Relaxed structures: In0.125Al0.0625Ga0.8125Sb/In0.625Al0.375Sb on In0.375Al0.625Sb(001)

Each layer is strained to the substrate's lattice, and an alloy is one quasirandom cell.

Bulk In0.125Al0.0625Ga0.8125Sb, strained in its (001) plane (1 Al, 13 Ga, 2 In and 16 Sb atoms), relaxed in r2SCAN+rVV10:
32
Lattice="8.9095 0 0 0 8.9095 0 0 0 12.0771" pbc="T T T"
Ga 4.472 4.474 0.775
Ga 8.89 4.481 0.772
Ga 4.478 8.888 0.778
In 8.899 8.89 0.773
Sb 2.227 4.463 2.257
Sb 6.681 4.472 2.289
Sb 2.32 8.899 2.334
Sb 6.6 8.9 2.365
Al 2.241 2.242 3.796
Ga 6.663 2.247 3.803
Ga 2.246 6.664 3.794
Ga 6.666 6.667 3.798
Sb 4.46 2.24 5.315
Sb 8.898 2.226 5.29
Sb 4.47 6.668 5.286
Sb 8.896 6.683 5.258
Ga 4.473 4.471 6.774
Ga 8.887 4.473 6.768
Ga 4.474 8.891 6.779
Ga 8.889 8.891 6.775
Sb 2.238 4.537 8.202
Sb 2.226 8.821 8.229
Sb 6.667 4.458 8.282
Sb 6.682 8.908 8.309
In 2.244 2.239 9.793
Ga 6.661 2.246 9.792
Ga 2.247 6.661 9.781
Ga 6.667 6.666 9.788
Sb 0.002 6.597 11.239
Sb 8.818 2.32 11.323
Sb 4.459 6.681 11.317
Sb 4.542 2.226 11.401

Bulk In0.625Al0.375Sb, strained in its (001) plane (In0.625Al0.375Sb), relaxed in r2SCAN+rVV10:
{"group": "Pm", "cell": {"a": 8.91, "b": 8.91, "c": 12.944, "beta": 90.0}, "sites": [["Al", "1a", 0.5039, 0, 0.5663], ["Al", "1b", 0.5032, 0.5, 0.059], ["Al", "1b", 0.5034, 0.5, 0.5659], ["Al", "1b", 0.996, 0.5, 0.5658], ["Al", "2c", 0.7465, 0.2533, 0.8091], ["In", "1a", 0.5029, 0, 0.0586], ["In", "1a", 0.9953, 0, 0.5662], ["In", "1a", 0.9974, 0, 0.0588], ["In", "1b", 0.9975, 0.5, 0.059], ["In", "2c", 0.2536, 0.2536, 0.3157], ["In", "2c", 0.2537, 0.2538, 0.8093], ["In", "2c", 0.7464, 0.2537, 0.3163], ["Sb", "1a", 0.2502, 0, 0.1875], ["Sb", "1a", 0.2604, 0, 0.6833], ["Sb", "1a", 0.7387, 0, 0.6953], ["Sb", "1a", 0.7501, 0, 0.1908], ["Sb", "1b", 0.2498, 0.5, 0.6755], ["Sb", "1b", 0.2609, 0.5, 0.1799], ["Sb", "1b", 0.7394, 0.5, 0.1831], ["Sb", "1b", 0.7495, 0.5, 0.6876], ["Sb", "2c", 0.5011, 0.25, 0.4511], ["Sb", "2c", 0.5099, 0.2608, 0.9357], ["Sb", "2c", 0.9906, 0.2501, 0.928], ["Sb", "2c", 0.9989, 0.2607, 0.4435]]}

A superlattice of the two layers (9 Al, 19 Ga, 20 In and 48 Sb atoms), relaxed in r2SCAN:
96
Lattice="8.9095 0 0 0 8.9095 0 0 0 37.5322" pbc="T T T"
In 0.011 0.002 0.76
Ga 0.007 4.459 0.808
Ga 4.447 4.457 0.823
Ga 4.451 8.907 0.819
Sb 6.684 4.447 2.293
Sb 2.224 4.46 2.316
Sb 6.611 0.011 2.351
Sb 2.305 8.901 2.374
Al 2.236 2.238 3.83
Ga 6.666 2.242 3.82
Ga 2.241 6.666 3.822
Ga 6.67 6.67 3.775
Sb 4.463 2.237 5.325
Sb 8.894 2.225 5.306
Sb 4.48 6.67 5.281
Sb 8.885 6.683 5.261
Ga 4.478 4.474 6.771
Ga 8.883 4.474 6.768
Ga 4.479 8.888 6.777
Ga 8.883 8.887 6.774
Sb 2.237 4.538 8.192
Sb 2.226 8.817 8.214
Sb 6.668 4.458 8.279
Sb 6.682 8.906 8.302
In 2.241 2.234 9.775
Ga 6.662 2.242 9.778
Ga 2.245 6.664 9.766
Ga 6.667 6.667 9.774
Sb 0 6.605 11.218
Sb 8.815 2.31 11.307
Sb 4.459 6.683 11.285
Sb 4.542 2.222 11.373
Ga 4.475 4.477 12.803
Ga 8.889 4.483 12.807
Ga 4.481 8.884 12.819
In 8.897 8.886 12.846
Sb 2.231 4.463 14.266
Sb 6.678 4.481 14.314
Sb 2.34 8.899 14.379
Sb 6.581 8.889 14.425
Al 2.261 2.258 15.806
Ga 6.647 2.261 15.819
Ga 2.263 6.649 15.808
Ga 6.648 6.652 15.86
Sb 8.907 2.23 17.238
Sb 0.014 6.68 17.249
Sb 4.455 2.327 17.344
Sb 4.441 6.586 17.357
In 0.007 0.001 18.937
In 4.45 0.003 18.94
In 0.007 4.454 18.941
Al 4.449 4.453 18.944
Sb 2.322 4.452 20.534
Sb 6.589 4.457 20.504
Sb 2.227 0.004 20.633
Sb 6.684 0 20.606
In 6.65 2.262 22.232
In 6.65 6.649 22.233
In 2.262 2.26 22.274
In 2.262 6.65 22.269
Sb 8.889 2.325 23.892
Sb 8.89 6.586 23.891
Sb 4.479 2.229 23.993
Sb 4.477 6.682 23.992
Al 4.495 0 25.473
In 8.865 0 25.467
Al 4.49 4.455 25.471
Al 8.868 4.456 25.468
Sb 2.224 4.455 26.877
Sb 2.318 0 26.973
Sb 6.678 4.455 27.039
Sb 6.585 0 27.133
In 2.258 2.26 28.602
Al 6.653 2.255 28.595
In 2.258 6.651 28.602
Al 6.653 6.655 28.595
Sb 8.823 2.227 30.129
Sb 8.822 6.683 30.13
Sb 4.546 2.319 30.225
Sb 4.546 6.592 30.225
In 4.487 0 31.816
In 8.878 0 31.82
Al 4.488 4.455 31.804
In 8.88 4.455 31.817
Sb 2.329 4.455 33.349
Sb 6.581 4.453 33.422
Sb 2.229 0.001 33.466
Sb 6.682 0.003 33.539
In 2.269 2.27 35.103
In 2.269 6.642 35.101
In 6.644 6.642 35.15
In 6.643 2.269 35.158
Sb 0.018 2.346 36.756
Sb 0.013 6.568 36.753
Sb 4.438 2.23 36.88
Sb 4.444 6.679 36.876
